Relaxed structures from a DFT study of the asymmetric 43.2° grain boundary (5 -8 4)/(-10 -2 1) (Σ35) in bcc Mo

They can include metastable forms and reference structures, such as a clean host or a free molecule. Learned potentials proposed many of the starting structures, and made any amorphous part.

A form of the boundary (Mo205), relaxed in r2SCAN:
205
Lattice="7.0453 0 0.0002 0 14.4387 -0.0153 -2.1337 -0.6389 31.963" pbc="T T T"
Mo 5.986 0.864 0.067
Mo 3.865 2.591 0.202
Mo 1.751 4.312 0.353
Mo 6.687 6.029 0.522
Mo 4.581 7.733 0.703
Mo 2.476 9.443 0.875
Mo 0.363 11.157 1.033
Mo 5.287 12.879 1.168
Mo 3.168 0.161 1.302
Mo 1.053 1.892 1.433
Mo 5.98 3.623 1.58
Mo 3.863 5.353 1.747
Mo 1.761 7.059 1.934
Mo 6.702 8.765 2.108
Mo 4.592 10.463 2.271
Mo 2.475 12.184 2.407
Mo 0.353 13.903 2.537
Mo 5.268 1.195 2.662
Mo 3.155 2.931 2.794
Mo 1.046 4.673 2.952
Mo 5.982 6.394 3.149
Mo 3.874 8.091 3.348
Mo 1.774 9.781 3.511
Mo 6.705 11.505 3.638
Mo 4.593 13.202 3.783
Mo 2.449 0.491 3.918
Mo 0.33 2.221 4.005
Mo 5.258 3.984 4.141
Mo 3.165 5.726 4.373
Mo 1.065 7.416 4.6
Mo 5.993 9.094 4.782
Mo 3.908 10.799 4.891
Mo 1.791 12.532 5.001
Mo 6.68 14.236 5.146
Mo 4.519 1.51 5.234
Mo 2.446 3.272 5.323
Mo 0.351 5.034 5.499
Mo 5.267 6.771 5.785
Mo 3.177 8.436 6.109
Mo 1.081 10.15 6.061
Mo 6.048 11.836 6.263
Mo -0.408 2.561 6.448
Mo 3.879 13.546 6.402
Mo 1.67 0.818 6.577
Mo 4.556 4.28 6.67
Mo 2.481 6.072 7.045
Mo 0.376 7.809 7.418
Mo 5.33 9.449 7.52
Mo 3.326 11.193 7.48
Mo 1.079 12.944 7.611
Mo 5.788 0.154 7.807
Mo 3.739 1.83 7.791
Mo 1.77 3.599 7.753
Mo -0.526 5.303 7.967
Mo 4.657 7.033 8.678
Mo 1.216 10.471 8.661
Mo -0.464 2.768 8.949
Mo 5.75 12.069 8.974
Mo 3.979 4.328 9.223
Mo 3.165 13.627 9.187
Mo 2.519 8.253 9.436
Mo 1.308 5.644 9.534
Mo 0.47 0.342 9.723
Mo -0.543 9.464 10.05
Mo 4.636 1.722 10.19
Mo 3.781 10.964 10.276
Mo 1.837 3.078 10.49
Mo 1.018 12.355 10.65
Mo 6.042 4.562 10.788
Mo 5.298 13.739 10.987
Mo 3.246 5.918 11.069
Mo 0.329 7.261 11.235
Mo 2.486 0.677 11.389
Mo 4.523 8.577 11.402
Mo 1.715 9.967 11.67
Mo -0.311 2.053 11.812
Mo 5.949 11.332 12.03
Mo 3.902 3.441 12.144
Mo 3.157 12.706 12.337
Mo 1.089 4.812 12.42
Mo 5.3 6.214 12.673
Mo 0.355 14.074 12.739
Mo 2.439 7.61 12.872
Mo 4.586 1.007 13.116
Mo -0.386 8.955 13.133
Mo 3.844 10.326 13.407
Mo 1.77 2.385 13.469
Mo 1.037 11.686 13.729
Mo 5.995 3.767 13.78
Mo 3.169 5.156 14.069
Mo 5.271 13.055 14.07
Mo 0.349 6.547 14.314
Mo 2.458 -0.007 14.439
Mo 4.563 7.93 14.562
Mo -0.357 1.362 14.816
Mo 1.741 9.305 14.814
Mo 5.967 10.676 15.115
Mo 3.871 2.741 15.154
Mo 3.148 12.05 15.438
Mo 1.055 4.119 15.455
Mo 5.284 5.501 15.729
Mo 0.338 13.418 15.799
Mo 2.456 6.883 15.981
Mo 4.574 0.347 16.164
Mo -0.371 8.265 16.233
Mo 1.764 1.716 16.525
Mo 3.857 9.647 16.508
Mo -1.054 3.09 16.847
Mo 1.041 11.025 16.808
Mo 3.172 4.461 17.149
Mo 5.269 12.404 17.147
Mo 0.349 5.836 17.4
Mo 2.455 13.773 17.523
Mo 4.563 7.219 17.648
Mo -0.359 0.711 17.892
Mo 1.744 8.61 17.893
Mo 3.875 2.08 18.234
Mo -1.083 9.999 18.182
Mo 3.142 11.381 18.493
Mo 1.068 3.44 18.555
Mo 5.298 4.811 18.829
Mo 0.327 12.759 18.846
Mo 2.473 6.156 19.09
Mo 4.557 -0.308 19.223
Mo -0.387 7.552 19.289
Mo 3.823 8.953 19.543
Mo 1.756 1.06 19.625
Mo 1.01 10.325 19.818
Mo -1.036 2.434 19.933
Mo 5.223 11.713 20.15
Mo 3.198 3.798 20.292
Mo 0.389 5.189 20.56
Mo 2.427 13.089 20.573
Mo 4.583 6.504 20.727
Mo 1.666 7.848 20.893
Mo -0.386 0.027 20.975
Mo -1.13 9.204 21.175
Mo 3.894 1.411 21.312
Mo 3.075 10.688 21.472
Mo 1.132 2.802 21.687
Mo 0.276 12.044 21.773
Mo 5.456 4.301 21.912
Mo 4.443 13.424 22.239
Mo 3.604 8.122 22.429
Mo 2.393 5.513 22.526
Mo 0.933 9.438 22.739
Mo 1.747 0.139 22.776
Mo -0.838 1.696 22.988
Mo 5.377 10.998 23.013
Mo 3.696 3.295 23.301
Mo 0.255 6.733 23.285
Mo 5.438 8.463 23.995
Mo 3.143 10.167 24.209
Mo 1.173 11.936 24.172
Mo -0.875 13.612 24.155
Mo 3.833 0.822 24.351
Mo -0.417 4.317 24.443
Mo 1.587 2.572 24.482
Mo 4.537 5.957 24.544
Mo 2.432 7.694 24.917
Mo 0.356 9.486 25.292
Mo 3.242 12.948 25.386
Mo 5.32 11.205 25.515
Mo 1.034 0.22 25.56
Mo -1.135 1.93 25.699
Mo 3.831 3.616 25.901
Mo 1.735 5.33 25.853
Mo -0.355 6.995 26.178
Mo 4.561 8.732 26.464
Mo 2.466 10.494 26.639
Mo 0.394 12.256 26.728
Mo -1.768 -0.471 26.816
Mo 3.121 1.234 26.962
Mo 1.004 2.967 27.071
Mo -1.08 4.672 27.18
Mo 3.847 6.35 27.362
Mo 1.748 8.04 27.59
Mo -0.345 9.782 27.821
Mo 4.582 11.545 27.957
Mo 2.463 13.274 28.044
Mo 0.319 0.564 28.179
Mo -1.793 2.261 28.325
Mo 3.139 3.985 28.451
Mo 1.039 5.674 28.614
Mo -1.069 7.371 28.813
Mo 3.867 9.093 29.011
Mo 1.757 10.835 29.168
Mo -0.355 12.571 29.3
Mo 4.559 -0.137 29.425
Mo 2.438 1.581 29.555
Mo 0.321 3.303 29.692
Mo -1.789 5.001 29.854
Mo 3.152 6.707 30.028
Mo 1.049 8.413 30.215
Mo -1.068 10.142 30.382
Mo 3.86 11.874 30.53
Mo 1.744 13.605 30.66
Mo -0.374 0.887 30.794
Mo 4.549 2.609 30.929
Mo 2.436 4.323 31.088
Mo 0.331 6.032 31.26
Mo -1.774 7.737 31.441
Mo 3.161 9.454 31.61
Mo 1.047 11.175 31.76
Mo -1.074 12.902 31.895

A form of the boundary (Mo206), relaxed in r2SCAN:
206
Lattice="7.0453 0 -0.0022 0 14.4387 -0.0085 1.7268 2.0709 32.0735" pbc="T T T"
Mo 2.463 0.867 0.052
Mo 0.338 2.599 0.167
Mo 5.264 4.322 0.318
Mo 3.158 6.029 0.51
Mo 1.061 7.737 0.716
Mo 6.008 9.43 0.912
Mo 3.899 11.142 1.072
Mo 1.772 12.864 1.191
Mo 6.684 0.158 1.293
Mo 4.561 1.898 1.395
Mo 2.442 3.635 1.532
Mo 0.333 5.363 1.72
Mo 5.276 7.067 1.931
Mo 3.174 8.76 2.136
Mo 1.084 10.467 2.314
Mo 6.017 12.172 2.446
Mo 1.746 1.188 2.619
Mo 3.878 13.892 2.557
Mo 6.661 2.939 2.733
Mo 4.555 4.672 2.925
Mo 2.438 6.4 3.168
Mo 0.358 8.08 3.417
Mo 5.331 9.772 3.568
Mo 3.22 11.498 3.676
Mo 1.072 13.213 3.798
Mo 5.947 0.48 3.865
Mo 3.856 2.224 3.934
Mo 1.733 3.98 4.079
Mo 6.654 5.708 4.322
Mo 4.55 7.427 4.59
Mo 2.514 9.094 4.782
Mo 0.442 10.829 4.953
Mo 1.01 1.543 5.078
Mo 5.333 12.525 5.083
Mo 3.121 14.267 5.212
Mo 5.965 3.235 5.27
Mo 3.767 4.967 5.487
Mo 1.728 6.762 5.957
Mo 6.714 8.421 6.212
Mo 4.772 10.132 6.173
Mo 2.561 12.01 6.284
Mo 3.222 2.575 6.415
Mo 5.187 0.847 6.467
Mo 7.274 13.649 6.463
Mo 0.949 4.275 6.578
Mo 5.634 5.887 6.815
Mo 2.386 9.702 7.352
Mo 3.86 7.606 7.534
Mo 1.026 1.819 7.605
Mo 7.089 11.22 7.619
Mo 5.512 3.383 7.891
Mo 4.657 12.732 7.855
Mo 2.9 4.847 8.141
Mo 1.993 13.863 8.405
Mo 7.256 6.086 8.533
Mo 6.161 0.815 8.876
Mo 0.886 8.719 8.953
Mo 5.211 10.041 8.974
Mo 3.388 2.232 9.151
Mo 2.533 11.492 9.384
Mo 0.601 3.617 9.506
Mo 6.809 12.852 9.704
Mo 4.866 5.079 9.761
Mo 2.072 6.409 10.082
Mo 4.025 14.246 10.095
Mo 6.064 7.761 10.293
Mo 3.261 9.085 10.429
Mo 1.241 1.169 10.489
Mo 5.467 2.584 10.831
Mo 7.487 10.504 10.819
Mo 2.679 3.944 11.11
Mo 4.69 11.829 11.077
Mo 6.903 5.328 11.451
Mo 1.906 13.211 11.458
Mo 4.057 6.714 11.714
Mo 6.142 14.572 11.823
Mo 1.193 8.099 11.973
Mo 3.339 1.521 12.152
Mo 5.396 9.462 12.205
Mo 7.57 2.898 12.483
Mo 2.6 10.814 12.501
Mo 4.755 4.283 12.787
Mo 6.827 12.19 12.821
Mo 1.936 5.673 13.09
Mo 4.017 13.552 13.154
Mo 6.149 7.054 13.365
Mo 1.211 14.929 13.499
Mo 3.321 8.436 13.634
Mo 5.439 1.87 13.831
Mo 7.541 9.802 13.922
Mo 2.625 3.259 14.152
Mo 4.722 11.17 14.21
Mo 6.856 4.637 14.478
Mo 1.909 12.537 14.53
Mo 4.035 6.014 14.771
Mo 6.142 13.904 14.866
Mo 1.214 7.392 15.053
Mo 3.327 15.286 15.193
Mo 5.435 8.765 15.334
Mo 7.555 2.23 15.525
Mo 2.614 10.139 15.618
Mo 4.737 3.61 15.846
Mo 6.84 11.51 15.913
Mo 1.922 4.981 16.162
Mo 4.025 12.881 16.23
Mo 6.148 6.352 16.457
Mo 1.207 14.261 16.55
Mo 3.327 7.726 16.742
Mo 5.435 1.205 16.882
Mo 7.548 9.099 17.022
Mo 2.62 2.586 17.209
Mo 4.727 10.477 17.304
Mo 6.853 3.954 17.545
Mo 1.906 11.854 17.597
Mo 4.04 5.32 17.866
Mo 6.137 13.232 17.923
Mo 1.221 6.689 18.154
Mo 3.323 14.62 18.244
Mo 5.441 8.055 18.441
Mo 7.551 1.561 18.576
Mo 2.613 9.437 18.71
Mo 4.745 2.939 18.922
Mo 6.826 10.818 18.985
Mo 1.934 4.301 19.254
Mo 4.007 12.208 19.288
Mo 6.161 5.677 19.574
Mo 1.192 13.593 19.592
Mo 3.366 7.029 19.87
Mo 5.423 14.969 19.923
Mo 7.569 8.391 20.102
Mo 2.62 1.919 20.253
Mo 4.705 9.777 20.362
Mo 6.856 3.28 20.617
Mo 1.859 11.163 20.624
Mo 4.072 4.662 20.999
Mo 6.083 12.546 20.966
Mo 3.295 13.907 21.244
Mo 1.275 5.987 21.256
Mo 5.501 7.406 21.646
Mo 7.521 15.322 21.587
Mo 2.698 8.73 21.783
Mo 4.737 2.245 21.98
Mo 6.69 10.082 21.993
Mo 3.896 11.411 22.314
Mo 1.953 3.639 22.371
Mo 8.161 12.873 22.569
Mo 6.229 4.999 22.692
Mo 5.374 14.259 22.924
Mo 3.551 6.449 23.101
Mo 7.876 7.771 23.123
Mo 2.601 15.675 23.2
Mo 1.506 10.405 23.543
Mo 6.769 2.628 23.671
Mo 5.862 11.644 23.934
Mo 4.104 3.758 24.221
Mo 3.25 13.107 24.184
Mo 1.673 5.27 24.456
Mo 4.902 8.884 24.541
Mo 7.736 14.671 24.471
Mo 6.376 6.789 24.724
Mo 3.128 10.604 25.26
Mo 7.813 12.216 25.498
Mo 1.488 2.842 25.612
Mo 3.575 15.644 25.609
Mo 5.54 13.916 25.66
Mo 6.201 4.481 25.791
Mo 3.99 6.359 25.902
Mo 2.048 8.069 25.864
Mo 7.034 9.729 26.118
Mo 4.995 11.524 26.588
Mo 2.797 13.256 26.805
Mo 5.641 2.224 26.864
Mo 3.429 3.966 26.992
Mo 7.752 14.948 26.997
Mo 8.32 5.662 27.122
Mo 6.248 7.397 27.293
Mo 4.212 9.064 27.486
Mo 2.108 10.783 27.753
Mo 7.029 12.51 27.997
Mo 4.906 14.267 28.141
Mo 2.815 16.01 28.21
Mo 7.69 3.278 28.277
Mo 5.542 4.993 28.399
Mo 3.431 6.718 28.507
Mo 8.403 8.41 28.658
Mo 6.324 10.091 28.907
Mo 4.207 11.819 29.15
Mo 2.101 13.552 29.342
Mo 4.883 2.598 29.518
Mo 7.016 15.303 29.456
Mo 2.745 4.318 29.629
Mo 7.678 6.024 29.761
Mo 5.588 7.731 29.939
Mo 3.486 9.423 30.144
Mo 8.428 11.127 30.355
Mo 6.32 12.856 30.543
Mo 4.2 14.593 30.68
Mo 2.078 16.333 30.782
Mo 6.99 3.626 30.884
Mo 4.863 5.348 31.003
Mo 2.754 7.06 31.164
Mo 7.701 8.753 31.359
Mo 5.604 10.461 31.565
Mo 3.497 12.169 31.757
Mo 8.424 13.891 31.908
Mo 6.299 15.624 32.023
